Relaxed structures from a DFT study of atomic Cl adsorbed on Ge(111), with one H on each top Ge atom

They can include metastable forms and reference structures, such as a clean host or a free molecule. Learned potentials proposed many of the starting structures, and made any amorphous part.

A slab (ClGe54H18, net moment 1 μB), relaxed in r2SCAN+rVV10 with the first 27 atoms held:
73
Lattice="11.9997 0 0 -5.9999 10.3921 0 0 0 27" pbc="T T F"
H 0 0 5
H 4 0 5
H 8 0 5
H -2 3.464 5
H 2 3.464 5
H 6 3.464 5
H -4 6.928 5
H 0 6.928 5
H 4 6.928 5
Ge 0 0 6.541
Ge 4 0 6.541
Ge 8 0 6.541
Ge -2 3.464 6.541
Ge 2 3.464 6.541
Ge 6 3.464 6.541
Ge -4 6.928 6.541
Ge 0 6.928 6.541
Ge 4 6.928 6.541
Ge 0 2.309 7.358
Ge 4 2.309 7.358
Ge 8 2.309 7.358
Ge -2 5.773 7.358
Ge 2 5.773 7.358
Ge 6 5.773 7.358
Ge -4 9.237 7.358
Ge 0 9.237 7.358
Ge 4 9.237 7.358
Ge -0.014 2.295 9.805
Ge 3.994 2.312 9.764
Ge 8.004 2.301 9.789
Ge -1.991 5.768 9.792
Ge 2.005 5.792 9.804
Ge 6.013 5.775 9.793
Ge -3.996 9.224 9.793
Ge 0.009 9.237 9.789
Ge 4.004 9.235 9.811
Ge 2.007 1.153 10.587
Ge 5.988 1.161 10.581
Ge 0.007 4.614 10.617
Ge 4.005 4.612 10.587
Ge 8.007 4.613 10.62
Ge -1.992 8.079 10.62
Ge 6 8.082 10.648
Ge 9.978 1.143 10.685
Ge 1.999 8.107 10.685
Ge 2.058 1.135 13.003
Ge 6.156 1.064 12.984
Ge 4.045 4.578 13.003
Ge 0.031 4.601 13.052
Ge 8.011 4.607 13.057
Ge -1.985 8.078 13.057
Ge 6.006 8.079 13.095
Ge 10.028 1.15 13.156
Ge 2.018 8.061 13.156
Ge 4.092 0.018 13.784
Ge 2.046 3.437 13.802
Ge 6.029 3.375 13.784
Ge -3.986 6.919 13.843
Ge 0.082 0.005 13.869
Ge -1.979 3.48 13.861
Ge -0.003 6.902 13.861
Ge 4.036 6.854 13.87
Ge 2.244 10.253 14.274
H 4.057 0.029 15.325
H 2.055 3.432 15.342
H 6.003 3.4 15.325
H 0.262 0.056 15.388
H 7.34 0.389 15.399
H -1.975 3.527 15.4
H 4.083 6.671 15.389
H -3.968 6.909 15.382
H -0.042 6.875 15.4
Cl 3.647 9.438 15.975

A slab (ClGe54H18, net moment 1 μB), relaxed in r2SCAN+rVV10 with the first 27 atoms held:
73
Lattice="11.9997 0 0 -5.9999 10.3921 0 0 0 27" pbc="T T F"
H 0 0 5
H 4 0 5
H 8 0 5
H -2 3.464 5
H 2 3.464 5
H 6 3.464 5
H -4 6.928 5
H 0 6.928 5
H 4 6.928 5
Ge 0 0 6.541
Ge 4 0 6.541
Ge 8 0 6.541
Ge -2 3.464 6.541
Ge 2 3.464 6.541
Ge 6 3.464 6.541
Ge -4 6.928 6.541
Ge 0 6.928 6.541
Ge 4 6.928 6.541
Ge 0 2.309 7.358
Ge 4 2.309 7.358
Ge 8 2.309 7.358
Ge -2 5.773 7.358
Ge 2 5.773 7.358
Ge 6 5.773 7.358
Ge -4 9.237 7.358
Ge 0 9.237 7.358
Ge 4 9.237 7.358
Ge 0.008 2.304 9.79
Ge 4.013 2.305 9.791
Ge 8.01 2.302 9.791
Ge -1.989 5.768 9.791
Ge 2.007 5.831 9.802
Ge 6.006 5.769 9.791
Ge -3.99 9.228 9.791
Ge 0.069 9.197 9.801
Ge 3.953 9.201 9.802
Ge 6.005 1.129 10.594
Ge 10.005 1.131 10.594
Ge 2.006 1.151 10.61
Ge 0.022 4.625 10.594
Ge 3.985 4.626 10.594
Ge 8.003 4.616 10.614
Ge -1.975 8.091 10.593
Ge 5.986 8.091 10.594
Ge 2.006 8.079 10.851
Ge 2.013 1.146 13.047
Ge 6.014 1.134 13.025
Ge 10.012 1.134 13.026
Ge 0.023 4.617 13.025
Ge 4.002 4.616 13.026
Ge -1.976 8.081 13.025
Ge 6.003 8.081 13.026
Ge 8.013 4.61 13.051
Ge -1.976 3.45 13.807
Ge 5.999 3.45 13.807
Ge 2.011 3.459 13.828
Ge -3.988 6.935 13.807
Ge -5.991 10.384 13.828
Ge -1.987 10.384 13.828
Ge 8.011 0.122 13.993
Ge -0.101 6.856 13.992
Ge 4.129 6.853 13.997
Ge 2.015 8.073 14.322
H -1.966 3.443 15.348
H 5.988 3.443 15.347
H -3.988 6.948 15.347
H 8.014 0.637 15.447
H 2.012 3.468 15.368
H -0.545 6.596 15.447
H -1.978 10.379 15.367
H 6.001 10.379 15.367
H 4.576 6.595 15.451
Cl 2.014 8.074 16.558

A slab (ClGe54H18, net moment 1 μB), relaxed in r2SCAN+rVV10 with the first 27 atoms held:
73
Lattice="11.9997 0 0 -5.9999 10.3921 0 0 0 27" pbc="T T F"
H 0 0 5
H 4 0 5
H 8 0 5
H -2 3.464 5
H 2 3.464 5
H 6 3.464 5
H -4 6.928 5
H 0 6.928 5
H 4 6.928 5
Ge 0 0 6.541
Ge 4 0 6.541
Ge 8 0 6.541
Ge -2 3.464 6.541
Ge 2 3.464 6.541
Ge 6 3.464 6.541
Ge -4 6.928 6.541
Ge 0 6.928 6.541
Ge 4 6.928 6.541
Ge 0 2.309 7.358
Ge 4 2.309 7.358
Ge 8 2.309 7.358
Ge -2 5.773 7.358
Ge 2 5.773 7.358
Ge 6 5.773 7.358
Ge -4 9.237 7.358
Ge 0 9.237 7.358
Ge 4 9.237 7.358
Ge 0.001 2.309 9.797
Ge 4.007 2.31 9.792
Ge 7.997 2.311 9.793
Ge -1.997 5.772 9.794
Ge 2.002 5.773 9.795
Ge 6.002 5.766 9.793
Ge -3.997 9.234 9.797
Ge 0.003 9.235 9.795
Ge 4 9.235 9.797
Ge 2.004 1.152 10.605
Ge 6.003 1.151 10.611
Ge 10.002 1.152 10.608
Ge 0.004 4.618 10.614
Ge 4.003 4.616 10.61
Ge 8.005 4.617 10.613
Ge -1.995 8.079 10.614
Ge 2.003 8.079 10.618
Ge 6.003 8.079 10.607
Ge 6.009 1.152 13.048
Ge 4.008 4.618 13.047
Ge 2.017 1.157 13.057
Ge 9.996 1.155 13.06
Ge 0.005 4.616 13.053
Ge 8.004 4.615 13.052
Ge -1.994 8.078 13.053
Ge 2.007 8.08 13.059
Ge 6.003 8.071 13.06
Ge 0.012 -0.001 13.795
Ge -1.994 3.464 13.838
Ge 2.01 3.467 13.835
Ge 6.005 3.459 13.833
Ge -3.991 6.922 13.838
Ge 0.008 6.924 13.837
Ge 4.004 6.919 13.844
Ge -1.986 10.386 13.835
Ge 2.001 10.387 13.844
H 7.992 0.004 15.382
H -1.995 3.462 15.378
H 2.017 3.465 15.375
H 6.006 3.457 15.373
H -3.99 6.918 15.378
H 0.006 6.921 15.378
H 4.009 6.902 15.382
H -1.981 10.39 15.375
H 5.377 9.993 16.024
Cl 4.788 9.629 17.14

A slab (ClGe54H18, net moment 1 μB), relaxed in r2SCAN+rVV10 with the first 27 atoms held:
73
Lattice="11.9997 0 0 -5.9999 10.3921 0 0 0 27" pbc="T T F"
H 0 0 5
H 4 0 5
H 8 0 5
H -2 3.464 5
H 2 3.464 5
H 6 3.464 5
H -4 6.928 5
H 0 6.928 5
H 4 6.928 5
Ge 0 0 6.541
Ge 4 0 6.541
Ge 8 0 6.541
Ge -2 3.464 6.541
Ge 2 3.464 6.541
Ge 6 3.464 6.541
Ge -4 6.928 6.541
Ge 0 6.928 6.541
Ge 4 6.928 6.541
Ge 0 2.309 7.358
Ge 4 2.309 7.358
Ge 8 2.309 7.358
Ge -2 5.773 7.358
Ge 2 5.773 7.358
Ge 6 5.773 7.358
Ge -4 9.237 7.358
Ge 0 9.237 7.358
Ge 4 9.237 7.358
Ge 0 2.308 9.797
Ge 4.004 2.308 9.797
Ge 8.002 2.307 9.794
Ge -2.004 5.775 9.793
Ge 2.002 5.774 9.797
Ge 6.007 5.774 9.793
Ge -3.998 9.231 9.792
Ge 0.003 9.235 9.794
Ge 4.001 9.235 9.795
Ge 2.003 1.151 10.605
Ge 6.005 1.151 10.614
Ge 10.002 1.151 10.614
Ge 0.003 4.617 10.608
Ge 4.004 4.617 10.607
Ge 8.003 4.615 10.613
Ge -1.996 8.081 10.61
Ge 2.004 8.081 10.618
Ge 6.003 8.081 10.611
Ge -1.995 8.076 13.047
Ge 6.003 8.076 13.048
Ge 2.005 1.138 13.057
Ge 6.006 1.151 13.053
Ge 10.004 1.151 13.053
Ge -0.003 4.622 13.06
Ge 4.011 4.62 13.06
Ge 8.004 4.616 13.052
Ge 2.005 8.077 13.059
Ge -1.997 3.458 13.838
Ge 2.005 3.454 13.796
Ge 6.009 3.458 13.838
Ge -3.994 6.925 13.833
Ge 0.004 6.93 13.844
Ge 4.007 6.928 13.845
Ge -1.989 10.382 13.834
Ge 2.007 10.387 13.837
Ge 6.001 10.382 13.835
H -1.997 3.46 15.379
H 6.013 3.46 15.378
H -3.991 6.925 15.374
H -0.01 6.934 15.381
H 4.024 6.931 15.382
H -1.99 10.376 15.375
H 2.009 10.389 15.378
H 6.006 10.377 15.376
H 1.984 4.2 16.029
Cl 1.969 4.891 17.145
